Relaxed surfaces of Cu2Re3OsS8 (I-42m)

Miller indices refer to the conventional cell with roughly a = 9.8 Å, c = 19.5 Å. A slab's termination, or an adsorbate's site, needn't be the most stable one. Unless it was free, the lattice is the bulk crystal's, which may come from another functional.

A (001) slab (16 Cu, 8 Os, 24 Re and 64 S atoms), relaxed in r2SCAN with the first 56 atoms held:
112
Lattice="9.7634 0 0 0 9.7634 0 0 0 32.8032" pbc="T T F"
Cu 7.164 2.599 11.848
Cu 2.599 7.164 11.848
S 1.291 1.291 13.14
S 8.472 8.472 13.14
S 6.067 1.321 13.159
S 3.47 3.47 13.21
S 8.442 3.696 13.159
S 1.321 6.067 13.159
S 6.293 6.293 13.21
S 3.696 8.442 13.159
Re 3.807 0.966 13.45
Re 0.966 3.807 13.45
Re 8.798 5.957 13.45
Re 5.957 8.798 13.45
Cu 4.882 4.882 14.375
Cu 0 0 14.521
Re 5.848 1.075 15.446
Re 8.689 3.916 15.446
Re 1.075 5.848 15.446
Re 3.916 8.689 15.446
S 3.561 1.185 15.737
S 8.352 1.411 15.685
S 1.185 3.561 15.737
S 8.578 6.203 15.737
S 1.411 8.352 15.685
S 6.203 8.578 15.737
S 6.173 3.59 15.756
S 3.59 6.173 15.756
Cu 2.282 2.282 17.048
Cu 7.481 7.481 17.048
S 6.101 1.398 17.939
S 8.366 3.663 17.939
S 1.398 6.101 17.939
S 3.663 8.366 17.939
Os 8.482 1.281 18.071
S 3.592 3.592 18.12
S 6.171 6.171 18.12
Os 1.281 8.482 18.071
S 1.052 1.052 18.287
Re 5.883 3.88 18.29
Re 3.88 5.883 18.29
S 8.712 8.712 18.287
Cu 4.882 0 19.342
Cu 0 4.882 19.342
S 8.712 1.052 20.396
Re 3.88 3.88 20.393
Re 5.883 5.883 20.393
S 1.052 8.712 20.396
Os 1.281 1.281 20.613
S 6.171 3.592 20.564
S 3.592 6.171 20.564
Os 8.482 8.482 20.613
S 3.663 1.398 20.745
S 1.398 3.663 20.745
S 8.366 6.101 20.745
S 6.101 8.366 20.745
Cu 1.502 3.591 7.98
Cu 6.172 8.261 7.98
S 6.498 1.165 8.178
S 8.598 3.265 8.178
Os 6.234 3.529 8.198
S 1.345 1.227 8.255
S 3.77 3.785 8.316
S 5.978 5.994 8.316
S 8.536 8.419 8.255
S 1.447 6.275 8.419
S 3.488 8.317 8.419
Re 8.841 0.923 8.702
Re 1.058 8.706 8.704
Os 3.705 6.059 9.009
Cu 0.006 4.823 9.525
Cu 4.941 9.758 9.525
S 5.984 3.779 10.425
Re 1.051 0.983 10.665
Os 3.645 3.627 10.689
Os 6.136 6.118 10.689
Re 8.78 8.713 10.665
S 3.54 1.218 10.925
S 8.534 1.229 10.891
S 1.238 3.474 10.949
S 8.545 6.223 10.925
S 1.287 8.477 10.871
S 6.29 8.526 10.949
S 3.985 5.778 11.159
Cu 7.479 2.284 21.622
Cu 2.284 7.479 21.622
S 6.167 1.183 22.899
S 8.581 3.596 22.899
S 1.183 6.167 22.899
S 3.596 8.58 22.899
S 1.394 1.393 23.033
S 3.597 3.597 22.952
S 6.166 6.166 22.952
S 8.37 8.37 23.033
Re 3.883 1.074 23.226
Re 1.074 3.883 23.226
Re 8.689 5.88 23.226
Re 5.88 8.689 23.226
Cu 0 0 24.335
Cu 4.882 4.882 24.436
Re 5.945 1.021 25.109
Re 8.742 3.819 25.109
Re 1.021 5.945 25.109
Re 3.819 8.742 25.109
S 8.348 1.415 25.479
S 6.332 3.431 25.479
S 3.431 6.332 25.479
S 1.415 8.348 25.479
S 3.667 1.265 25.604
S 1.265 3.667 25.604
S 8.498 6.096 25.604
S 6.097 8.498 25.604

A (101) slab (16 Cu, 8 Os, 24 Re and 64 S atoms), relaxed in r2SCAN with the first 69 atoms held:
112
Lattice="9.7634 0 0 -4.8817 10.9375 0 0 0 33.2841" pbc="T T F"
S 3.663 3.77 11.469
Os 1.281 3.835 11.632
Re -1.075 9.635 11.58
S -3.59 9.213 11.733
S 1.185 9.216 11.768
S -1.052 3.927 11.934
Cu 2.282 7.473 12.327
Re 5.848 0.435 12.569
S 6.101 6.28 12.721
S 3.561 0.646 12.797
Os -1.281 6.11 12.766
S 1.052 5.814 12.875
S 8.352 0.499 12.977
Cu 4.882 4.401 13.345
S -1.411 8.303 13.714
S 1.052 2.988 13.816
Os 8.482 2.692 13.925
S 3.561 8.156 13.894
S 6.101 2.522 13.97
Re 5.848 8.367 14.122
Cu 2.282 1.329 14.364
S -1.052 4.875 14.757
S -3.696 10.523 14.923
S 1.291 10.527 14.958
Os 1.281 4.967 15.059
Re 3.807 10.105 15.111
S 3.663 5.033 15.222
Cu 0 8.715 15.497
S 8.366 1.511 15.997
S 3.592 1.704 16.015
S 6.203 7.098 16.015
Re 3.916 7.407 16.046
S 1.411 7.043 16.24
Re 5.883 1.728 16.348
Cu -2.282 5.435 16.412
Re -3.807 9.243 16.84
S 6.171 3.891 17.105
S 1.398 4.022 17.249
Re 3.88 3.61 17.287
S 3.696 9.344 17.287
S -1.291 9.374 17.269
Cu 0 2.222 17.714
Re 3.88 0.834 18.141
S -1.185 6.038 18.141
S 1.398 0.423 18.179
S 3.59 6.008 18.159
S 6.171 0.553 18.322
Re 1.075 6.139 18.588
Cu 2.599 9.947 19.016
Re 5.883 2.716 19.079
S -3.47 8.339 19.187
S 3.592 2.74 19.413
S 8.366 2.933 19.431
Re -0.966 7.975 19.382
S 1.321 8.284 19.413
Cu 4.882 6.667 19.931
S -1.219 10.349 20.205
Re -1.075 5.277 20.317
Os -3.601 10.415 20.369
S 1.185 4.858 20.505
S 6.173 4.855 20.47
S 3.83 10.507 20.671
Cu 2.282 3.115 21.064
Re 0.966 7.015 21.306
Os 8.482 1.753 21.503
S 6.101 1.923 21.458
S -1.321 7.226 21.534
S 1.052 1.456 21.612
S 3.47 7.079 21.714
S -2.144 6.595 6.462
S 3.606 6.208 7.268
Cu -0.451 7.598 7.358
Re 5.819 6.564 7.763
S 1.326 8.577 8.34
S -3.826 8.686 8.515
Re 3.721 8.065 8.728
S -1.249 10.436 9.321
S 6.225 5.042 9.408
S 3.363 10.342 9.441
Re 3.896 5.361 9.472
Cu 0.36 6.739 9.451
S 1.575 4.922 9.571
Re 1 10.439 9.906
Cu 7.376 3.454 10.338
Re 5.874 7.194 10.372
S 6.169 1.684 10.538
S 1.528 1.744 10.636
Re 3.871 1.334 10.717
S -1.382 7.317 10.714
S 3.624 7.15 10.754
Cu -0.035 0.125 11.086
Cu 4.769 0.042 22.15
S -1.414 3.96 22.431
S 3.624 3.806 22.512
S 1.159 9.118 22.585
Os 3.429 9.358 22.557
S -3.922 9.574 22.65
Re 5.871 3.986 22.853
Cu -2.696 7.88 23.028
S 1.369 6.1 23.602
S 8.492 0.436 23.744
Os 1.066 0.791 23.691
Re 3.708 5.681 23.69
S 6.013 6.159 23.787
S 3.43 0.75 23.924
Cu 0.272 4.166 23.851
Re 3.76 3.035 24.579
S 6.083 2.643 24.799
S 1.43 2.684 24.989
Re 5.644 4.762 25.522
S 3.424 4.951 25.928
S 6.798 5.2 27.239
